Relaxed structures: amorphous Hf52Al48 oxynitride with 50% N

A learned potential made each cell by melting and quenching, and DFT then relaxed it at 0 K.

A cell of the glass, with its volume free (Al20Hf22N30O29), relaxed in r2SCAN+rVV10:
101
Lattice="10.6389 0 0 0 10.6389 0 0 0 10.6389" pbc="T T T"
Hf 9.499 6.763 0.164
O 3.267 3.369 0.347
Hf 2.108 5.17 0.337
Hf 2.286 1.535 0.383
O 4.436 1.029 0.544
N 8.446 4.883 0.519
Al 4.827 7.397 0.538
Hf 7.905 9.513 0.756
N 6.132 3.092 0.906
Al 7.496 1.8 1.046
Al 9.907 3.687 0.951
N 2.177 10.036 1.039
Al 6.656 4.95 1.148
N 9.848 9.916 1.093
N 0.724 7.049 1.177
O 8.403 7.677 1.713
O 8.827 2.501 1.959
O 6.999 0.385 2.093
N 4.48 8.057 2.173
O 2.511 5.172 2.306
Al 3.46 9.54 2.289
Hf 4.763 2.12 2.381
O 2.719 2.246 2.546
N 0.227 3.972 2.539
Hf 0.515 9.79 2.55
N 6.402 5.649 2.808
O 4.355 0.227 3.025
Hf 0.507 6.199 3.051
Al 1.969 3.711 3.155
Al 9.978 2.536 3.289
O 0.065 0.874 3.514
Al 8.672 7.684 3.494
Hf 5.457 7.242 3.721
N 10.389 8.336 3.746
O 2.316 9.54 3.75
Al 6.886 0.738 3.823
N 6.04 2.402 3.943
Al 7.554 5.006 3.998
N 9.15 5.957 4.15
O 1.944 6.904 4.189
O 7.182 8.207 4.293
O 8.288 0.06 4.716
O 4.527 5.848 4.946
O 5.788 0.044 5.046
N 1.933 4.107 4.954
Hf 3.786 10.346 5
Al 9.884 0.663 5.126
N 9.681 2.548 5.131
Al 2.789 5.698 5.168
O 4.634 8.468 5.34
Hf 1.149 8.378 5.429
Al 5.454 2.159 5.722
N 7.22 4.857 5.818
Al 0.529 3.449 5.886
O 3.815 1.41 6.111
Al 5.477 5.235 6.328
Hf 8.873 6.267 6.309
Hf 7.113 9.896 6.314
O 0.029 10.224 6.265
O 4.712 3.669 6.418
Hf 8.225 3.174 6.514
N 2.544 9.58 6.462
N 6.958 1.643 6.721
N 2.425 6.775 6.653
N 10.42 7.528 6.717
N 10.208 4.688 6.999
O 7.816 8.039 7.003
N 1.098 2.211 7.219
Hf 3.885 8.085 7.192
Hf 3.194 2.966 7.636
Hf 1.633 0.25 7.727
N 5.215 6.464 7.704
Hf 0.977 6.075 7.824
O 5.641 9.412 7.834
O 8.398 10.504 7.771
Hf 9.672 8.922 8.113
O 8.11 5.945 8.426
Al 7.563 1.336 8.594
N 8.563 3.023 8.595
N 2.005 4.413 8.612
Hf 0.184 3.284 8.743
Hf 6.735 7.562 8.82
O 4.692 3.878 8.94
N 3.047 1.285 9.004
O 3.146 9.089 8.973
O 5.815 1.433 9.104
Al 4.585 5.611 9.231
O 0.274 7.384 9.248
N 0.424 10.092 9.189
Al 7.987 4.533 9.424
Hf 4.665 10.471 9.445
N 8.456 8.315 9.745
Al 4.924 2.657 10.193
N 3.271 6.684 10.227
N 8.142 0.75 10.297
O 0.117 4.862 10.303
Hf 1.678 8.495 10.349
Al 10.008 0.526 10.399
N 5.976 6.1 10.41
O 5.711 8.843 10.38
N 0.299 2.171 10.597

A cell of the glass, with its volume free (Al20Hf21N28O30), relaxed in r2SCAN+rVV10:
99
Lattice="10.5483 0 0 0 10.5483 0 0 0 10.5483" pbc="T T T"
O 4.324 8.632 0.056
N 4.857 5.704 0.201
O 8.401 4.793 0.254
N 2.02 7.248 0.288
Hf 7.905 1.451 0.353
O 9.562 7.426 0.414
Al 5.424 7.403 0.605
Al 8.303 8.732 0.579
N 4.232 0.81 0.823
O 1.538 9.768 0.899
O 1.763 1.833 0.995
N 6.515 2.799 0.969
Hf 2.678 5.472 0.98
O 6.963 10.281 1.064
Hf 6.57 4.739 1.224
N 9.651 1.664 1.534
Hf 9.755 5.834 1.607
O 0.812 4.516 1.686
Al 2.815 0.214 1.879
Al 0.588 2.784 1.932
Al 1.834 8.053 1.98
Hf 4.996 2.162 2.202
N 5.737 7.708 2.386
O 8.328 8.607 2.446
O 5.01 4.194 2.644
N 7.997 5.456 2.73
N 2.935 6.348 2.759
N 3.124 9.159 2.848
N 0.357 7.198 2.905
Hf 6.555 9.866 3.13
O 3.067 1.345 3.349
Al 4.125 7.626 3.394
Hf 9.599 1.088 3.524
Al 9.812 8.565 3.525
N 5.983 1.203 3.589
N 0.54 2.535 3.745
N 0.35 10.049 3.765
Hf 7.001 7.049 3.895
Al 8.543 4.51 4.21
Al 4.558 4.744 4.245
Al 2.241 2.564 4.345
O 8.147 10.426 4.315
Hf 1.602 6.129 4.392
O 5.067 6.418 4.624
Hf 2.275 9.864 4.622
N 8.474 2.707 4.701
N 2.83 4.328 4.764
N 10.208 5.055 4.908
O 8.802 7.855 4.86
N 6.103 8.777 4.9
Al 6.661 2.164 5.024
N 2.677 7.819 5.244
O 7.612 5.579 5.366
N 5.461 3.615 5.497
Hf 10.391 3.172 5.665
N 1.912 2.183 6.107
Hf 7.599 9.611 6.2
O 3.752 10.365 6.156
Hf 9.266 6.532 6.418
Hf 4.71 8.056 6.426
O 6.578 1.09 6.51
O 1.283 9.846 6.498
Hf 3.63 3.509 6.636
O 0.828 6.545 6.747
Hf 6.644 4.698 7.018
Al 1.661 8.165 7.01
Al 2.208 0.719 7.181
O 9.005 0.313 7.306
Al 5.01 0.397 7.301
O 8.02 3.248 7.427
O 5.793 6.62 7.415
N 8.588 8.264 7.436
O 0.173 3.94 7.5
N 5.986 9.308 7.644
O 3.902 1.852 7.748
Al 7.932 1.57 7.946
O 2.963 5.014 7.905
O 3.219 8.052 7.907
Al 1.222 5.253 8.013
N 8.196 5.761 8.04
O 5.255 3.964 8.216
Al 7.194 7.413 8.384
Al 9.658 9.47 8.353
N 0.691 8.514 8.679
O 4.082 10.446 8.903
N 1.654 0.687 9.001
Hf 9.242 4.276 9.02
O 6.735 1.057 9.177
Al 4.23 4.842 9.263
O 9.132 2.188 9.412
N 0.353 5.413 9.589
Hf 2.594 9.062 9.589
Hf 3.259 1.737 9.839
Hf 5.793 9.838 9.825
Al 0.41 7.195 9.888
N 6.888 7.979 10.127
N 9.165 10.046 10.106
O 3.194 3.746 10.241
Hf 0.268 0.587 10.529

A cell of the glass, with its volume free (Al20Hf22N30O29), relaxed in r2SCAN+rVV10:
101
Lattice="10.5424 0 0 0 10.5424 0 0 0 10.5424" pbc="T T T"
Hf 7.328 0.65 0.19
N 6.33 4.213 0.221
N 5.49 9.807 0.201
Hf 3.649 8.727 0.41
Al 10.407 1.49 0.474
N 3.435 1.716 0.495
Al 8.141 3.829 0.532
O 6.847 7.405 0.632
Al 0.385 8.882 0.671
Hf 2.233 5.796 0.957
Hf 5.477 5.885 1.095
Hf 4.806 2.829 1.437
N 1.906 7.989 1.357
N 0.359 0.017 1.482
O 0.658 2.645 1.542
N 9.609 7.592 1.562
O 8.22 10.008 1.648
Al 7.895 8.234 1.824
N 3.88 4.744 1.853
N 6.418 1.47 2.05
O 3.454 10.12 2.129
O 8.356 3.9 2.278
O 4.463 7.939 2.319
Hf 2.118 1.259 2.359
Hf 5.493 10.093 2.509
N 1.128 5.279 2.619
Al 9.58 0.041 2.765
Al 7.698 2.396 2.998
O 6.163 5.842 3.124
Al 10.437 6.674 3.066
N 3.997 2.347 3.237
Hf 10.428 3.656 3.224
Hf 2.508 8.517 3.208
N 6.768 8.468 3.232
N 9.285 1.7 3.501
Hf 2.998 4.178 3.803
Al 5.277 7.267 3.779
O 9.248 5.596 3.937
N 1.554 2.655 3.957
Al 7.498 5.057 4.004
N 1.743 10.395 4.08
O 3.403 6.728 4.239
N 0.813 7.781 4.249
O 6.86 3.351 4.254
O 9.359 9.754 4.347
N 5.348 10.394 4.559
Hf 5.358 2.019 4.867
Hf 7.338 9.397 4.936
Al 2.08 1.31 5.148
Al 0.605 9.34 5.242
O 9.714 3.539 5.457
O 3.99 3.658 5.544
O 1.556 4.772 5.512
O 5.299 7.875 5.488
O 7.47 0.793 5.562
Hf 9.48 1.352 5.616
O 7.336 5.822 5.663
Hf 1.934 6.687 5.715
O 3.641 1.176 5.985
Hf 4.146 9.634 6.228
Al 0.764 3.465 6.387
N 0.938 1.666 6.522
Al 6.467 7.068 6.553
N 2.115 9.146 6.605
Hf 9.188 5.29 6.685
O 10.161 10.074 6.66
N 7.512 8.569 6.778
N 5.823 2.365 6.991
Al 4.032 2.808 7.141
N 10.458 6.989 7.099
O 8.673 1.758 7.511
N 2.892 6.588 7.48
Hf 6.842 0.632 7.565
N 10.463 4.04 7.929
N 5.158 9.966 7.938
O 7.828 4.662 7.982
Hf 9.217 8.749 7.984
Hf 1.373 0.123 8.095
O 5.774 6.783 8.132
O 4.45 4.293 8.301
O 3.244 1.815 8.433
Al 4.194 6.054 8.546
Hf 1.411 7.552 8.454
Hf 6.31 3.619 8.615
Al 9.735 2.458 8.687
N 7.835 10.001 9.122
O 8.432 7.352 9.242
Hf 6.488 8.424 9.32
N 0.305 9.212 9.279
N 0.704 1.65 9.411
Al 4.374 0.563 9.474
O 5.992 1.651 9.47
Al 0.413 4.78 9.483
O 2.905 9.891 9.478
Al 2.303 2.486 9.834
N 0.736 6.473 10.022
O 1.965 4.192 10.105
N 4.063 6.775 10.287
N 8.74 2.194 10.381
O 9.38 4.883 10.456
Al 9.462 6.651 10.506

A cell of the glass, with its volume free (Al20Hf22N30O29), relaxed in r2SCAN+rVV10:
101
Lattice="10.7096 0 0 0 10.7096 0 0 0 10.7096" pbc="T T T"
Al 4.031 3.589 0.011
N 10.649 4.291 0.007
N 2.591 9.397 0.159
Hf 2.872 0.773 0.401
O 5.608 4.251 0.402
Al 0.761 8.954 0.398
O 7.109 1.795 0.544
N 2.819 4.899 0.715
N 4.896 7.089 0.706
O 0.857 7.195 0.818
Hf 8.567 0.43 1.015
O 4.819 0.414 1.074
N 8.172 4.642 1.213
Al 6.846 3.404 1.345
O 10.141 9.563 1.409
O 3.636 2.586 1.478
O 9.912 1.93 1.586
Hf 9.956 4.094 1.991
Hf 3.016 6.719 2.128
N 1.865 0.556 2.181
Al 2.693 3.831 2.316
Al 5.934 7.351 2.264
N 7.82 7.627 2.44
Al 4.736 1.692 2.669
Hf 10.305 7.863 2.684
Al 0.489 1.538 2.803
O 7.849 0.104 2.935
O 1.094 3.271 2.938
O 10.089 5.906 2.95
N 6.247 2.778 2.995
N 4.361 8.107 3.148
Hf 2.864 9.728 3.129
N 1.631 7.975 3.218
N 3.03 5.258 3.477
Al 7.951 9.096 3.547
O 4.619 0.195 3.718
O 8.693 3.877 3.733
Hf 8.051 5.843 3.761
N 5.965 6.045 3.815
N 3.634 2.663 4.051
O 10.036 1.434 4.162
Hf 7.921 2.118 4.237
O 9.519 8.677 4.296
Hf 5.128 4.205 4.405
Al 5.181 7.569 4.775
N 6.731 8.777 4.905
Al 5.859 10.339 4.907
Hf 2.127 4.048 5.016
N 2.227 10 5.029
Hf 2.073 7.733 5.287
Hf 3.46 1.101 5.446
O 6.583 1.128 5.368
O 0.114 4.028 5.545
O 8.311 6.328 5.706
N 6.441 3.822 5.921
O 3.818 4.65 5.991
Hf 10.523 1.99 6.05
O 1.603 5.936 6.137
N 1.904 2.187 6.213
N 3.936 7.662 6.242
Al 7.847 8.003 6.199
O 4.814 10.345 6.25
O 8.553 2.325 6.372
Al 1.277 10.136 6.627
Al 6.154 2.173 6.764
O 0.809 8.362 6.755
O 4.409 2.065 6.993
N 10.483 0.281 7.085
Hf 6.827 5.277 7.303
O 6.568 7.358 7.289
Hf 0.311 4.875 7.386
Al 4.175 9.278 7.426
Hf 3.522 5.924 7.601
N 8.683 8.736 7.687
N 2.649 10.33 7.86
Al 10.338 7.926 8.04
O 10.418 3.015 8.064
Hf 2.746 2.299 8.198
Al 8.49 2.574 8.197
O 6.902 1.634 8.303
N 2.085 4.424 8.424
N 8.087 4.311 8.571
N 5.175 5.356 8.583
N 10.39 6.272 8.748
Hf 9.474 10.408 8.68
Al 2.026 9.085 9.012
N 2.777 7.33 9.099
Hf 7.027 8.432 9.054
N 5.147 9.346 9.107
N 0.209 9.147 9.37
O 9.309 1.568 9.671
N 4.174 2.033 9.688
Al 0.012 2.669 9.849
O 1.487 1.734 9.871
Hf 5.872 0.701 9.965
Hf 8.875 5.354 10.049
O 7.29 6.693 10.012
Hf 1.49 5.742 10.123
N 7.739 10.078 10.138
Al 5.689 5.824 10.291
Al 4.04 8.268 10.27

A cell of the glass, with its volume free (Al20Hf21N28O30), relaxed in r2SCAN+rVV10:
99
Lattice="10.6029 0 0 0 10.6029 0 0 0 10.6029" pbc="T T T"
O 0.42 10.228 0.049
O 8.427 5.94 0.116
Hf 6.58 9.351 0.299
N 3.001 5.976 0.374
N 4.747 8.257 0.516
N 3.325 0.26 0.706
Al 9.164 7.37 0.819
Al 2.571 1.912 0.889
Al 9.497 10.144 1.039
Hf 5.351 3.603 1.128
N 6.157 0.625 1.273
N 7.349 3.341 1.34
Hf 1.038 6 1.296
N 10.313 3.975 1.535
N 8.237 8.785 1.479
O 5.433 5.528 1.582
Al 3.642 7.278 1.631
Hf 1.831 9.851 1.845
O 9.032 1.155 1.853
O 1.277 1.448 2.03
N 3.768 2.677 2.098
Hf 8.516 4.92 2.12
O 9.876 6.585 2.209
N 1.963 7.832 2.161
Al 4.431 0.828 2.339
Al 10.362 2.335 2.371
O 10.518 9.73 2.515
Hf 7.223 0.678 3.005
Al 7.832 8.23 3.221
Al 5.693 5.963 3.324
N 7.401 6.47 3.323
N 1.534 5.224 3.414
N 3.028 0.054 3.482
N 4.187 7.1 3.469
Hf 3.329 4.142 3.577
N 6.567 9.509 3.612
O 5.623 1.529 3.773
Al 1.942 1.649 3.943
N 0.253 2.535 4.087
O 8.984 4.637 4.115
Hf 2.088 7.019 4.208
Al 10.271 9.325 4.164
N 5.191 4.558 4.41
Al 0.092 4.347 4.579
Hf 5.155 8.517 4.683
N 8.962 8.253 4.782
O 9.54 0.17 4.87
O 1.203 8.826 4.894
N 3.073 2.806 4.957
Al 2.525 10.046 5.163
Hf 8.409 6.384 5.279
Hf 5.559 2.719 5.445
Al 10.471 1.617 5.644
O 1.565 0.848 5.661
O 10.503 5.88 5.67
N 6.182 7.092 5.783
O 7.429 2.917 6.018
N 2.798 6.247 6.007
N 3.774 9.129 6.074
Hf 4.688 5.638 6.319
O 0.039 3.383 6.488
Hf 8.94 9.709 6.641
O 4.693 1.273 6.844
Hf 2.931 2.459 7.017
N 6.997 9.961 7.017
N 4.722 3.77 7.079
N 9.528 1.086 7.183
O 8.245 7.277 7.447
Hf 2.878 7.831 7.384
Hf 0.565 5.245 7.543
Hf 8.67 2.89 7.623
Hf 6.349 8.124 7.633
Al 5.97 0.615 7.918
O 2.255 4.164 8.021
O 1.02 7.161 8.014
O 9.182 4.908 8.085
N 4.526 6.966 8.144
O 10.309 9.422 8.18
O 1.896 1.279 8.282
Al 5.701 3.654 8.6
N 6.816 2.156 8.75
O 6.571 5.202 8.765
Hf 0.131 0.757 8.873
Al 8.083 6.098 8.942
O 5.332 10.014 9.128
O 2.46 8.958 9.169
Al 0.726 8.441 9.257
N 9.615 2.416 9.592
O 6.88 7.628 9.591
Al 2.645 4.495 9.798
O 0.743 5.119 9.792
N 4.528 4.049 9.949
Hf 5.071 6.315 10.027
Al 3.84 9.607 10.084
O 8.319 10.495 10.194
O 1.812 3.006 10.433
Al 0.096 3.604 10.418
Hf 7.833 1.852 10.577
O 0.06 7.583 10.593

A cell of the glass, with its volume free (Al20Hf22N30O29), relaxed in r2SCAN+rVV10:
101
Lattice="10.8382 0 0 0 10.8382 0 0 0 10.8382" pbc="T T T"
N 2.484 3.692 0.013
N 0.16 5.915 0.016
Hf 0.39 3.805 0.145
N 8.733 4.053 0.148
O 9.565 9.996 0.098
N 5.666 2.915 0.201
N 3.937 7.037 0.364
Hf 6.687 4.55 0.82
O 1.517 8.133 0.77
Al 4.054 3.375 0.984
Al 3.167 8.644 1.006
Hf 10.364 0.506 1.195
N 8.649 7.345 1.206
O 5.254 0.477 1.432
Al 7.165 8.534 1.447
N 8.547 1.552 1.5
O 1.557 0.665 1.691
Hf 10.625 7.656 1.713
O 4.812 4.819 1.858
Al 4.601 6.585 2.002
Al 6.89 1.025 2.139
N 0.136 3.323 2.058
Al 9.04 3.223 2.154
O 6.28 7.092 2.183
O 10.653 9.594 2.512
O 3.624 2.833 2.636
N 7.895 4.678 2.607
N 6.954 9.991 2.645
N 3.636 9.022 2.729
Al 7.97 6.478 2.756
Al 4.945 10.282 2.891
Hf 1.68 2.312 2.989
N 10.801 6.502 3.321
Hf 1.52 10.194 3.431
O 6.43 2.206 3.546
O 3.642 6.405 3.458
Hf 3.934 4.428 3.907
Hf 10.683 4.546 3.914
O 4.201 0.473 4.106
N 9.213 3.023 4.062
O 8.272 7.575 4.067
Al 7.421 3.767 4.172
N 0.721 1.029 4.281
N 1.833 3.932 4.371
O 5.849 4.896 4.437
Hf 7.695 9.412 4.431
Hf 3.612 8.068 4.686
Al 5.182 1.714 4.772
N 1.741 8.814 4.831
Al 9.883 1.555 4.963
O 5.765 9.187 4.995
N 8.604 0.213 5.224
Hf 0.541 7.235 5.211
O 4.285 3.134 5.539
O 7.825 4.578 5.744
N 2.367 6.378 5.818
N 10.708 5.084 5.942
Al 6.376 5.756 5.939
O 4.913 6.922 6.009
O 6.128 1.644 6.274
Hf 1.696 4.482 6.403
N 10.189 8.042 6.614
Al 9.265 4.175 6.727
O 7.292 7.203 6.687
N 9.697 2.328 6.816
O 3.784 9.141 6.814
Hf 5.833 8.629 6.947
Hf 8.016 0.934 7.019
Al 5.378 3.102 7.054
O 5.796 4.818 7.353
Al 8.896 7.019 7.443
Hf 3.308 6.93 7.524
O 7.048 9.984 7.722
O 1.581 2.97 7.932
Hf 0.13 1.464 8.238
N 8.82 5.283 8.184
Hf 10.809 9.014 8.211
O 1.438 10.729 8.179
N 9.499 10.787 8.302
N 7.126 2.724 8.524
O 4.337 2.838 8.466
N 2.637 5.343 8.499
Al 7.089 4.644 8.593
O 4.923 7.815 8.607
Hf 3.165 9.882 8.626
N 1.954 8.081 8.764
Al 2.865 3.607 9.037
O 4.752 0.38 9.105
N 9.173 7.954 9.077
Al 5.633 1.952 9.438
Hf 8.109 9.684 9.554
N 6.701 5.825 10.059
O 6.985 0.602 10.201
N 10.5 1.929 10.206
Hf 8.396 2.188 10.226
Hf 9.004 6.159 10.213
Hf 2.049 6.532 10.227
Al 5.533 7.291 10.175
O 3.617 9.787 10.637
N 6.396 8.883 10.67
Al 5.349 10.461 10.676
